Relaxed structures from a DFT study of HfCl4 adsorbed on bare Rh(111)

They can include metastable forms and reference structures, such as a clean host or a free molecule. Learned potentials proposed many of the starting structures, and made any amorphous part.

A slab (Cl4HfRh64), relaxed in r2SCAN+rVV10 with the first 32 atoms held:
69
Lattice="10.7142 0 0 -5.3571 9.2788 0 0 0 27" pbc="T T F"
Rh 0 1.546 5
Rh 2.679 1.546 5
Rh 5.357 1.546 5
Rh 8.036 1.546 5
Rh -1.339 3.866 5
Rh 1.339 3.866 5
Rh 4.018 3.866 5
Rh 6.696 3.866 5
Rh -2.679 6.186 5
Rh 0 6.186 5
Rh 2.679 6.186 5
Rh 5.357 6.186 5
Rh -4.018 8.506 5
Rh -1.339 8.506 5
Rh 1.339 8.506 5
Rh 4.018 8.506 5
Rh 1.339 0.773 7.187
Rh 4.018 0.773 7.187
Rh 6.696 0.773 7.187
Rh 9.375 0.773 7.187
Rh 0 3.093 7.187
Rh 2.679 3.093 7.187
Rh 5.357 3.093 7.187
Rh 8.036 3.093 7.187
Rh -1.339 5.413 7.187
Rh 1.339 5.413 7.187
Rh 4.018 5.413 7.187
Rh 6.696 5.413 7.187
Rh -2.679 7.732 7.187
Rh 0 7.732 7.187
Rh 2.679 7.732 7.187
Rh 5.357 7.732 7.187
Rh 0 0.009 9.333
Rh 8.028 0.005 9.338
Rh 1.329 2.336 9.345
Rh 4.009 2.325 9.329
Rh 6.697 2.33 9.332
Rh 9.377 2.314 9.308
Rh 5.355 4.641 9.335
Rh -2.679 4.654 9.338
Rh -4.014 6.957 9.348
Rh 1.335 6.958 9.331
Rh 4.014 6.956 9.334
Rh -2.679 9.278 9.33
Rh -0.006 9.277 9.327
Rh 2.658 4.638 9.354
Rh 0.001 4.655 9.378
Rh -1.346 6.942 9.378
Rh -0.023 1.54 11.48
Rh 2.68 1.541 11.477
Rh 5.349 1.556 11.482
Rh 8.026 1.551 11.491
Rh -1.379 3.828 11.499
Rh 4.026 3.872 11.483
Rh 6.678 3.855 11.485
Rh 2.695 6.202 11.476
Rh 5.33 6.197 11.482
Rh -4.037 8.53 11.483
Rh -1.359 8.545 11.477
Rh 1.35 8.535 11.478
Rh 4.013 8.517 11.486
Rh 1.357 3.853 11.593
Rh -2.714 6.203 11.589
Rh 0.011 6.247 11.577
Hf -0.92 4.603 13.802
Cl 0.316 6.777 13.932
Cl 1.368 3.594 13.988
Cl -2.964 6.055 13.976
Cl 8.912 3.076 15.342

A slab (Cl4HfRh64), relaxed in r2SCAN+rVV10 with the first 32 atoms held:
69
Lattice="10.7142 0 0 -5.3571 9.2788 0 0 0 27" pbc="T T F"
Rh 0 1.546 5
Rh 2.679 1.546 5
Rh 5.357 1.546 5
Rh 8.036 1.546 5
Rh -1.339 3.866 5
Rh 1.339 3.866 5
Rh 4.018 3.866 5
Rh 6.696 3.866 5
Rh -2.679 6.186 5
Rh 0 6.186 5
Rh 2.679 6.186 5
Rh 5.357 6.186 5
Rh -4.018 8.506 5
Rh -1.339 8.506 5
Rh 1.339 8.506 5
Rh 4.018 8.506 5
Rh 1.339 0.773 7.187
Rh 4.018 0.773 7.187
Rh 6.696 0.773 7.187
Rh 9.375 0.773 7.187
Rh 0 3.093 7.187
Rh 2.679 3.093 7.187
Rh 5.357 3.093 7.187
Rh 8.036 3.093 7.187
Rh -1.339 5.413 7.187
Rh 1.339 5.413 7.187
Rh 4.018 5.413 7.187
Rh 6.696 5.413 7.187
Rh -2.679 7.732 7.187
Rh 0 7.732 7.187
Rh 2.679 7.732 7.187
Rh 5.357 7.732 7.187
Rh 2.677 0.005 9.329
Rh 10.706 0.008 9.332
Rh 4.012 2.322 9.33
Rh 6.696 2.323 9.33
Rh 9.367 2.324 9.339
Rh -0.013 4.624 9.348
Rh 2.664 4.641 9.339
Rh 5.36 4.641 9.332
Rh -4.015 6.959 9.345
Rh -1.358 6.963 9.309
Rh 1.354 6.966 9.299
Rh 4.011 6.959 9.332
Rh -0.003 9.27 9.35
Rh 1.328 2.341 9.361
Rh -2.668 4.657 9.391
Rh 2.649 9.274 9.375
Rh 0.003 6.208 11.39
Rh -0.008 1.531 11.481
Rh 2.674 1.542 11.484
Rh 8.017 1.534 11.481
Rh 5.345 1.554 11.486
Rh 4.028 3.863 11.474
Rh 6.659 3.864 11.484
Rh 2.697 6.196 11.467
Rh 5.339 6.189 11.485
Rh -4.044 8.527 11.478
Rh -1.365 8.534 11.471
Rh 4.017 8.506 11.491
Rh -1.38 3.834 11.618
Rh 1.371 3.852 11.604
Rh -2.716 6.214 11.605
Rh 1.323 8.482 11.612
Hf -0.361 5.615 13.674
Cl -1.579 3.446 13.995
Cl 1.692 4.282 14.043
Cl -2.562 6.683 14.048
Cl 0.857 7.79 14.045

A slab (Cl4HfRh64), relaxed in rev-vdW-DF2 with the first 32 atoms held:
69
Lattice="10.7806 0 0 -5.3903 9.3363 0 0 0 27.1674" pbc="T T F"
Rh 0 1.556 5.031
Rh 2.696 1.556 5.031
Rh 5.39 1.556 5.031
Rh 8.086 1.556 5.031
Rh -1.347 3.89 5.031
Rh 1.347 3.89 5.031
Rh 4.043 3.89 5.031
Rh 6.737 3.89 5.031
Rh -2.696 6.224 5.031
Rh 0 6.224 5.031
Rh 2.696 6.224 5.031
Rh 5.39 6.224 5.031
Rh -4.043 8.559 5.031
Rh -1.347 8.559 5.031
Rh 1.347 8.559 5.031
Rh 4.043 8.559 5.031
Rh 1.347 0.778 7.232
Rh 4.043 0.778 7.232
Rh 6.737 0.778 7.232
Rh 9.433 0.778 7.232
Rh 0 3.112 7.232
Rh 2.696 3.112 7.232
Rh 5.39 3.112 7.232
Rh 8.086 3.112 7.232
Rh -1.347 5.447 7.232
Rh 1.347 5.447 7.232
Rh 4.043 5.447 7.232
Rh 6.738 5.447 7.232
Rh -2.696 7.78 7.232
Rh 0 7.78 7.232
Rh 2.696 7.78 7.232
Rh 5.39 7.78 7.232
Rh 2.694 0.004 9.394
Rh 8.078 0.002 9.389
Rh 10.772 0.009 9.394
Rh 1.337 2.329 9.369
Rh 4.032 2.345 9.39
Rh 6.735 2.34 9.388
Rh -1.348 2.35 9.409
Rh -2.685 4.668 9.414
Rh -0.012 4.682 9.441
Rh 2.688 4.684 9.399
Rh 5.384 4.67 9.394
Rh -1.353 7.002 9.39
Rh 1.344 6.987 9.438
Rh 4.027 6.999 9.41
Rh 6.733 7.001 9.392
Rh -0.003 9.333 9.388
Rh 5.382 1.566 11.55
Rh 8.069 1.553 11.547
Rh -1.374 8.594 11.55
Rh 0.009 1.545 11.558
Rh 2.688 1.559 11.56
Rh 1.378 3.852 11.566
Rh 4.047 3.877 11.559
Rh 6.716 3.894 11.553
Rh -2.734 6.247 11.551
Rh 5.398 6.234 11.551
Rh -0.033 6.282 11.646
Rh -4.057 8.57 11.554
Rh 1.345 8.6 11.551
Rh 4.044 8.575 11.551
Rh -1.371 3.879 11.661
Rh 2.71 6.235 11.655
Hf 0.849 4.615 13.888
Cl -0.38 6.798 14.01
Cl -1.445 3.609 14.066
Cl 2.896 6.077 14.061
Cl 1.727 3.098 15.45

A slab (Cl4HfRh64), relaxed in vdW-DF2 with the first 32 atoms held:
69
Lattice="11.1738 0 0 -5.5869 9.6768 0 0 0 28.1583" pbc="T T F"
Rh 0 1.612 5.215
Rh 2.794 1.612 5.215
Rh 5.587 1.612 5.215
Rh 8.381 1.612 5.215
Rh -1.396 4.032 5.215
Rh 1.396 4.032 5.215
Rh 4.19 4.032 5.215
Rh 6.983 4.032 5.215
Rh -2.794 6.451 5.215
Rh 0 6.451 5.215
Rh 2.794 6.451 5.215
Rh 5.587 6.451 5.215
Rh -4.19 8.871 5.215
Rh -1.396 8.871 5.215
Rh 1.396 8.871 5.215
Rh 4.19 8.871 5.215
Rh 1.396 0.806 7.495
Rh 4.19 0.806 7.495
Rh 6.983 0.806 7.495
Rh 9.777 0.806 7.495
Rh 0 3.226 7.495
Rh 2.794 3.226 7.495
Rh 5.587 3.226 7.495
Rh 8.381 3.226 7.495
Rh -1.396 5.645 7.495
Rh 1.396 5.645 7.495
Rh 4.19 5.645 7.495
Rh 6.983 5.645 7.495
Rh -2.794 8.064 7.495
Rh 0 8.064 7.495
Rh 2.794 8.064 7.495
Rh 5.587 8.064 7.495
Rh 2.792 0.005 9.73
Rh 8.374 -0.001 9.724
Rh 11.166 0.01 9.729
Rh -1.395 2.438 9.744
Rh 1.388 2.419 9.709
Rh 4.179 2.43 9.727
Rh 6.982 2.425 9.724
Rh 5.581 4.84 9.73
Rh 2.782 4.851 9.74
Rh -1.397 7.255 9.732
Rh 4.173 7.252 9.749
Rh 6.981 7.255 9.727
Rh -0.001 9.671 9.724
Rh -2.776 4.836 9.759
Rh -0.008 4.853 9.793
Rh 1.395 7.236 9.786
Rh 0.011 1.6 11.968
Rh 2.786 1.619 11.979
Rh 5.579 1.621 11.968
Rh 8.36 1.604 11.96
Rh 1.423 3.995 12.047
Rh 4.196 4.011 11.972
Rh 6.958 4.035 11.969
Rh -2.835 6.476 11.966
Rh 5.601 6.463 11.965
Rh -4.202 8.883 11.971
Rh -1.426 8.912 11.962
Rh 1.396 8.916 11.966
Rh 4.196 8.889 11.966
Rh -1.432 4.015 12.082
Rh -0.039 6.524 12.085
Rh 2.817 6.468 12.076
Hf 0.948 4.757 14.446
Cl -1.37 3.692 14.601
Cl 3.035 6.235 14.593
Cl -0.312 6.945 14.627
Cl 1.854 3.21 16.018
